Relaxed point defects in Li2CdSiS4 (Pmn21)

Each is one defect in a periodic cell, named by the atoms that it adds and removes. Nearby atoms may have rearranged, and its site needn't be the most stable one. Unless it was free, the lattice is the bulk crystal's, which may come from another functional.

P in place of one S atom (Cd8Li16PS31Si8, charge +3), loosely relaxed in r2SCAN:
64
Lattice="7.6608 6.8022 -6.3419 7.6608 -6.8022 -6.3419 -7.6608 6.8022 -6.3419" pbc="T T T"
S 7.988 6.176 -15.886
Li 9.745 4.286 -15.77
Li 5.854 4.535 -15.797
Cd 3.811 7.727 -15.797
S 7.628 1.349 -13.742
S 2.077 4.702 -13.46
S 5.458 4.505 -13.424
S 2.153 11.266 -13.423
S 3.79 0.812 -13.283
S 11.591 0.89 -13.261
S 9.63 4.204 -13.329
S 3.966 7.666 -13.281
Li 1.987 2.366 -12.873
Li 5.682 2.197 -12.718
Si 3.808 5.636 -12.661
Li 1.983 8.94 -12.716
Li 9.598 1.942 -12.583
Cd -0.044 5.877 -12.636
Cd 7.529 5.363 -12.336
S 3.799 -1.311 -10.57
S 11.613 -1.328 -10.544
S 3.843 5.515 -10.548
S 1.84 2.526 -10.44
S 6.044 2.317 -10.308
S 1.686 8.952 -10.319
S 9.417 2.214 -10.22
S -1.731 9.061 -10.247
S 7.655 -0.822 -10.119
S -1.649 2.3 -10.114
S -0.087 5.949 -10.11
Cd 3.909 1.092 -9.921
S 7.656 6.003 -9.921
Si 0.21 1.52 -9.679
Li 5.766 -2.174 -9.55
Li 9.583 -2.123 -9.517
Si 7.688 1.201 -9.503
Li 9.588 4.507 -9.491
Li 5.705 4.561 -9.498
Li -2.003 4.675 -9.53
Li 1.881 4.772 -9.48
Cd 3.814 7.797 -9.471
Cd -3.84 7.869 -9.462
Si -0.03 7.982 -9.513
P 0.726 0.444 -7.714
S 2.872 0.617 -7.384
S 7.63 1.347 -7.386
S 7.623 -5.389 -7.302
S 5.376 -1.997 -7.166
S 5.474 4.529 -7.112
S -2.12 4.576 -7.115
S 2.102 4.71 -7.078
Cd 7.674 5.738 -7.007
Si 3.544 -1.359 -6.368
Si -3.84 5.573 -6.353
Li 5.687 -4.357 -6.302
Si 3.852 5.674 -6.318
Cd -0.071 5.889 -6.315
Li -2.043 2.377 -6.196
Li 5.924 2.412 -6.242
Li 2.219 2.624 -6.06
S 3.7 -1.199 -4.283
S -1.728 2.292 -3.863
S 1.69 2.318 -3.818
Si -0.031 1.3 -3.092

P in place of one S atom (Cd8Li16PS31Si8, charge +2, atomic moments summing to 0.5 μB), loosely relaxed in r2SCAN:
64
Lattice="7.6608 6.8022 -6.3419 7.6608 -6.8022 -6.3419 -7.6608 6.8022 -6.3419" pbc="T T T"
S 7.575 5.877 -16.408
Li 9.573 4.803 -15.75
Li 5.748 4.437 -15.665
S 7.754 1.356 -13.714
S 2.032 4.492 -13.616
S 2.139 11.42 -13.469
S 9.722 4.604 -13.362
S 3.724 7.7 -13.373
S 3.888 0.853 -13.285
S 11.487 0.823 -13.205
S 5.367 4.647 -13.04
Si 3.553 5.691 -12.833
Li 1.962 2.183 -12.744
Li 5.738 2.226 -12.666
Li 1.911 9.156 -12.688
Li 9.649 2.292 -12.618
Cd 7.64 5.912 -12.625
Cd 0.011 12.603 -12.632
S 3.876 -1.375 -10.585
S 2.894 5.913 -10.59
S 11.545 -1.375 -10.512
P 0.788 6.172 -10.535
S 1.728 2.041 -10.332
S -1.688 2.187 -10.286
S 5.939 2.234 -10.259
S -1.584 8.88 -10.279
S 9.36 2.275 -10.242
S 1.841 9.346 -10.213
S 7.656 -0.808 -10.116
S 7.651 5.919 -10.089
Li 9.517 -2.287 -9.708
Li 5.815 -2.287 -9.588
Cd 11.467 0.979 -9.612
Cd 3.895 0.889 -9.504
Si -0.018 1.116 -9.513
Si 7.664 1.23 -9.505
Li -1.925 4.377 -9.482
Li 9.605 4.593 -9.537
Cd -3.796 7.73 -9.472
Si 0.246 8.195 -9.469
Li 5.903 4.469 -9.423
Cd 3.899 8.111 -9.323
Li 2.039 4.037 -9.224
S 7.649 -5.501 -7.369
S 7.651 1.334 -7.377
S -0.009 1.357 -7.399
S 5.434 -2.327 -7.174
S 5.534 4.548 -7.082
S -2.083 4.583 -7.113
S 3.848 0.827 -6.953
S 2.1 4.545 -6.963
Cd 7.538 -1.082 -6.681
Li -1.982 2.24 -6.393
Si -3.808 5.613 -6.36
Li 5.728 -4.594 -6.328
Si 3.813 -1.203 -6.341
Li 1.957 2.176 -6.303
Li 5.709 2.235 -6.342
Si 3.853 5.572 -6.289
Cd -0.018 5.849 -6.304
S 3.95 -1.344 -4.22
S -1.646 2.189 -3.973
S 1.75 2.151 -3.905
Si 0.034 1.15 -3.139

P in place of one S atom (Cd8Li16PS31Si8, charge +1), loosely relaxed in r2SCAN:
64
Lattice="7.6608 6.8022 -6.3419 7.6608 -6.8022 -6.3419 -7.6608 6.8022 -6.3419" pbc="T T T"
Li 5.653 4.381 -15.783
Li 9.65 4.522 -15.843
S 7.655 1.321 -13.714
S 2.119 4.571 -13.417
S 5.554 4.588 -13.416
S 9.757 4.587 -13.439
S 2.153 11.342 -13.413
S 3.852 0.816 -13.307
S 11.496 0.835 -13.292
S 3.792 7.641 -13.251
Li 1.963 2.231 -12.919
Li 5.705 2.238 -12.665
Li 9.608 2.249 -12.703
Si 3.822 5.603 -12.667
Cd 7.671 5.807 -12.622
Li 1.919 9.041 -12.64
S 3.919 -1.397 -10.555
S 11.573 -1.287 -10.532
P 1.617 1.558 -10.514
S 3.852 5.445 -10.542
S 0.492 -0.369 -10.353
S 9.309 2.264 -10.283
S -1.712 8.996 -10.266
S 5.919 2.206 -10.245
S -1.891 2.308 -10.165
S 1.704 9.026 -10.231
S 7.699 -0.844 -10.097
S -0.018 5.952 -10.133
S 7.65 5.97 -10.09
Li 5.845 -2.265 -9.478
Li 9.592 -2.232 -9.516
Si 7.637 1.198 -9.503
Li 5.789 4.516 -9.501
Li 9.525 4.549 -9.485
Li -1.932 4.646 -9.492
Cd 3.854 7.784 -9.512
Si -0.002 7.986 -9.49
Cd 3.851 0.922 -9.449
Cd 11.32 0.985 -9.439
Li 1.918 4.863 -9.387
Si -0.194 1.446 -9.328
S 7.612 -5.431 -7.41
S 7.658 1.338 -7.379
S -0.083 1.383 -7.251
S 5.52 -2.244 -7.066
S 5.539 4.542 -7.069
S -2.093 4.575 -7.104
S 2.131 4.564 -7.039
S 3.826 0.838 -6.907
Cd 7.667 5.814 -6.576
Cd 7.638 -0.973 -6.362
Li 5.686 -4.546 -6.288
Si 3.814 -1.202 -6.324
Li 1.962 2.243 -6.303
Li 5.712 2.218 -6.336
Li -2.055 2.303 -6.306
Si -3.794 5.587 -6.328
Si 3.852 5.614 -6.322
Cd -0.011 5.828 -6.298
S 3.782 -1.348 -4.205
S -1.721 2.247 -3.934
S 1.708 2.243 -3.901
Cd 3.811 0.949 -3.176
Si -0.022 1.22 -3.183

P in place of one S atom (Cd20Li40PS79Si20, charge -1), relaxed in r2SCAN:
160
Lattice="-15.3217 0 0 -7.6608 -6.8022 12.6838 -7.6608 13.6044 6.3419" pbc="T T T"
S -17.03 2.218 2.408
S -13.611 2.218 2.409
S -9.368 2.23 2.414
S -5.953 2.23 2.413
S -7.66 -0.844 2.545
S -15.321 -0.847 2.554
Cd -11.499 0.98 3.163
Cd -3.82 0.982 3.162
Si -15.321 1.197 3.166
Si -7.66 1.193 3.162
Li -17.259 4.547 3.186
Li -13.381 4.544 3.188
Li -9.526 4.556 3.175
Li -5.794 4.556 3.174
S -15.32 1.324 5.294
S -7.66 1.315 5.286
S -7.662 8.136 5.301
S -15.321 8.248 5.317
S -17.442 -2.241 5.585
S -13.202 -2.24 5.585
S -9.787 -2.248 5.577
S -5.535 -2.247 5.576
S -17.479 4.538 5.621
S -13.166 4.537 5.622
S -9.766 4.554 5.6
S -5.557 4.555 5.6
S -20.861 11.373 5.586
S -17.455 11.381 5.588
S -13.187 11.381 5.589
S -9.781 11.374 5.586
S -19.153 0.827 5.721
S -11.49 0.827 5.721
S -19.154 7.622 5.707
S -11.491 7.621 5.707
Cd -15.322 5.876 6.141
Si -19.154 -1.209 6.337
Si -11.49 -1.209 6.337
Cd -15.322 -0.98 6.334
Cd -7.661 -0.992 6.327
Li -17.272 2.231 6.346
Li -13.37 2.23 6.348
Li -9.608 2.233 6.337
Li -5.713 2.233 6.336
Si -19.166 5.594 6.347
Si -11.479 5.594 6.348
Cd -7.662 5.826 6.335
Li -21.021 9.038 6.324
Li -9.624 9.037 6.324
Li -17.293 9.05 6.335
Li -13.35 9.05 6.335
Si -19.158 12.416 6.338
Si -11.485 12.416 6.339
Cd -15.321 12.614 6.327
Cd -7.66 12.628 6.337
S -19.156 -1.335 8.459
S -11.487 -1.336 8.46
S -19.173 5.47 8.478
S -11.47 5.471 8.479
S -19.152 12.275 8.465
S -11.489 12.276 8.465
S -9.363 -4.571 8.74
S -5.959 -4.572 8.74
S -17.03 -4.563 8.755
S -13.615 -4.564 8.755
S -21.274 2.219 8.753
S -17.031 2.227 8.766
S -13.614 2.227 8.767
S -9.37 2.218 8.754
S -15.322 5.973 8.799
S -21.277 9.036 8.757
S -17.03 9.043 8.759
S -13.614 9.043 8.758
S -9.366 9.036 8.757
S -7.661 -0.855 8.869
S -15.322 -0.84 8.888
S -22.983 5.961 8.898
Li -21.109 -2.246 9.507
Li -17.202 -2.24 9.499
Li -13.441 -2.241 9.499
Li -9.534 -2.246 9.508
Cd -19.161 0.977 9.524
Cd -11.482 0.976 9.525
Si -15.322 1.196 9.518
Si -7.661 1.177 9.513
Li -21.112 4.537 9.511
Li -9.531 4.537 9.512
Li -17.186 4.573 9.474
Li -13.457 4.573 9.474
Cd -19.145 7.78 9.495
Cd -11.498 7.781 9.495
Si -22.982 7.995 9.51
Si -15.322 7.976 9.477
Li -21.102 11.358 9.502
Li -17.201 11.358 9.498
Li -13.44 11.358 9.497
Li -9.54 11.359 9.503
S -15.321 -5.476 11.636
S -7.66 -5.476 11.624
S -22.982 1.276 11.618
S -15.322 1.327 11.642
S -22.982 8.119 11.637
S -15.321 8.102 11.611
S -20.856 -2.226 11.906
S -17.427 -2.236 11.908
S -13.216 -2.237 11.908
S -9.787 -2.224 11.907
S -20.858 4.552 11.933
S -17.45 4.56 11.914
S -13.195 4.56 11.915
S -9.786 4.551 11.934
S -19.161 -5.954 12.062
S -11.481 -5.954 12.062
S -19.147 0.831 12.067
S -11.498 0.831 12.067
S -19.158 7.637 12.057
S -11.485 7.636 12.058
Li -21.037 -4.526 12.666
Li -17.275 -4.548 12.67
Li -13.368 -4.548 12.67
Li -9.605 -4.526 12.666
Si -19.153 -1.219 12.667
Si -11.491 -1.219 12.668
Cd -15.321 -0.988 12.689
Li -24.907 2.207 12.698
Li -21.058 2.209 12.698
Li -17.277 2.235 12.689
Li -13.368 2.235 12.689
Si -19.154 5.599 12.673
Si -11.491 5.598 12.674
Cd -22.983 5.797 12.676
Cd -15.323 5.801 12.667
Li -24.931 9.04 12.674
Li -21.034 9.04 12.674
Li -17.264 9.028 12.657
Li -13.378 9.029 12.657
Cd -22.981 -0.977 12.923
S -19.106 -1.344 14.79
S -11.535 -1.344 14.791
S -26.823 5.483 14.802
S -19.142 5.483 14.801
S -17.042 2.218 15.113
S -13.604 2.219 15.112
S -24.679 2.305 15.106
S -21.288 2.307 15.107
S -15.321 -0.838 15.247
S -22.983 5.973 15.238
S -15.322 5.955 15.227
P -22.98 -0.925 15.393
Cd -26.726 0.976 15.809
Cd -19.243 0.975 15.809
Li -17.201 4.54 15.842
Li -13.443 4.54 15.842
Cd -26.819 7.792 15.843
Cd -19.146 7.793 15.843
Si -15.322 7.994 15.84
Si -22.983 1.162 15.851
Si -15.323 1.202 15.854
Li -24.868 4.577 15.851
Li -21.096 4.58 15.851
Si -22.983 8.007 15.851

P in place of one S atom (Cd20Li40PS79Si20, atomic moments summing to 0.5 μB), relaxed in r2SCAN:
160
Lattice="-15.3217 0 0 -7.6608 -6.8022 12.6838 -7.6608 13.6044 6.3419" pbc="T T T"
S -17.03 2.157 2.389
S -13.612 2.157 2.39
S -9.374 2.251 2.422
S -5.948 2.251 2.42
S -15.322 -0.896 2.559
S -7.661 -0.815 2.552
Li -9.594 4.588 3.148
Li -5.728 4.588 3.145
Cd -11.467 0.954 3.17
Cd -3.853 0.955 3.17
Si -15.321 1.14 3.166
Si -7.66 1.222 3.17
Li -17.209 4.374 3.245
Li -13.434 4.372 3.255
S -15.321 1.303 5.289
S -7.659 1.349 5.293
S -7.661 8.125 5.3
S -15.321 8.214 5.325
S -17.448 -2.24 5.593
S -13.196 -2.239 5.592
S -9.783 -2.23 5.591
S -5.538 -2.229 5.59
S -17.433 4.571 5.628
S -13.208 4.566 5.634
S -9.79 4.574 5.583
S -5.53 4.576 5.58
S -20.853 11.367 5.585
S -17.44 11.382 5.589
S -13.203 11.382 5.59
S -9.79 11.366 5.585
S -19.151 0.839 5.725
S -11.492 0.838 5.725
S -19.144 7.644 5.731
S -11.501 7.641 5.732
Si -19.152 -1.197 6.345
Si -11.492 -1.199 6.345
Cd -7.661 -0.966 6.323
Li -17.262 2.232 6.35
Li -9.617 2.252 6.326
Li -5.703 2.254 6.326
Cd -7.66 5.81 6.337
Cd -15.32 5.884 6.315
Li -21.031 9.044 6.336
Li -9.614 9.043 6.335
Si -19.15 12.41 6.338
Si -11.492 12.41 6.338
Cd -15.321 12.637 6.337
Cd -7.66 12.608 6.338
Cd -15.322 -1.002 6.355
Li -13.38 2.228 6.352
Si -19.153 5.607 6.351
Si -11.489 5.606 6.354
Li -17.286 9.073 6.36
Li -13.356 9.073 6.36
S -19.152 -1.324 8.47
S -11.492 -1.326 8.47
S -19.16 5.474 8.475
S -11.479 5.475 8.478
S -19.146 12.259 8.462
S -11.495 12.26 8.463
S -9.363 -4.575 8.75
S -21.274 2.248 8.74
S -9.371 2.248 8.739
S -17.031 -4.556 8.766
S -13.613 -4.557 8.765
S -5.958 -4.575 8.751
S -17.032 2.227 8.774
S -13.614 2.226 8.775
S -21.275 9.026 8.757
S -17.03 9.045 8.776
S -13.613 9.045 8.776
S -9.367 9.027 8.757
S -15.323 -0.849 8.915
S -7.661 -0.824 8.872
S -22.981 5.955 8.895
S -15.321 5.973 8.885
Li -21.114 -2.242 9.473
Li -17.212 -2.239 9.536
Li -13.432 -2.239 9.535
Li -9.528 -2.243 9.474
Cd -19.17 0.988 9.514
Cd -11.474 0.987 9.513
Si -15.323 1.192 9.523
Si -7.661 1.213 9.491
Li -21.106 4.555 9.516
Li -17.198 4.561 9.501
Li -13.444 4.562 9.501
Li -9.535 4.555 9.518
Cd -19.15 7.785 9.512
Cd -11.492 7.787 9.515
Si -22.982 7.992 9.509
Si -15.321 8.002 9.517
Li -21.089 11.34 9.512
Li -9.554 11.339 9.513
Li -17.191 11.369 9.51
Li -13.451 11.37 9.509
S -15.322 -5.456 11.643
S -7.66 -5.492 11.63
S -22.983 1.34 11.604
S -15.323 1.332 11.649
S -22.982 8.126 11.635
S -15.32 8.123 11.643
S -20.867 -2.233 11.885
S -9.778 -2.233 11.884
S -20.861 4.566 11.938
S -17.449 4.563 11.929
S -13.196 4.563 11.929
S -9.784 4.566 11.939
S -17.455 -2.224 11.969
S -13.191 -2.224 11.968
S -19.155 -5.959 12.065
S -11.488 -5.96 12.064
S -19.169 0.841 12.073
S -11.477 0.842 12.072
S -19.153 7.64 12.069
S -11.49 7.64 12.071
Li -21.037 -4.55 12.65
Li -9.606 -4.55 12.648
Li -17.279 -4.554 12.682
Li -13.364 -4.554 12.681
Si -19.189 -1.199 12.677
Si -11.457 -1.198 12.677
Cd -22.985 -0.96 12.706
Cd -15.322 -0.972 12.687
Li -24.915 2.241 12.683
Li -21.052 2.243 12.684
Li -17.282 2.239 12.678
Li -13.364 2.239 12.678
Si -19.152 5.604 12.684
Si -11.492 5.603 12.685
Cd -22.983 5.818 12.681
Cd -15.322 5.811 12.676
Li -24.931 9.043 12.683
Li -21.033 9.043 12.682
Li -17.271 9.046 12.67
Li -13.371 9.047 12.671
S -19.262 -1.32 14.814
S -11.383 -1.32 14.813
S -26.82 5.478 14.81
S -19.145 5.479 14.809
S -17.029 2.221 15.103
S -13.615 2.22 15.102
S -24.7 2.283 15.114
S -21.262 2.286 15.114
S -15.322 -0.851 15.248
P -22.974 -0.844 15.221
S -22.983 5.98 15.24
S -15.322 5.951 15.231
Li -17.201 4.55 15.846
Li -13.442 4.549 15.846
Cd -26.815 7.791 15.847
Cd -19.149 7.792 15.847
Si -15.322 7.989 15.846
Cd -26.805 0.994 15.858
Cd -19.159 0.994 15.86
Si -15.322 1.187 15.859
Si -22.98 1.267 15.874
Li -24.867 4.594 15.858
Li -21.097 4.597 15.859
Si -22.983 8.016 15.859
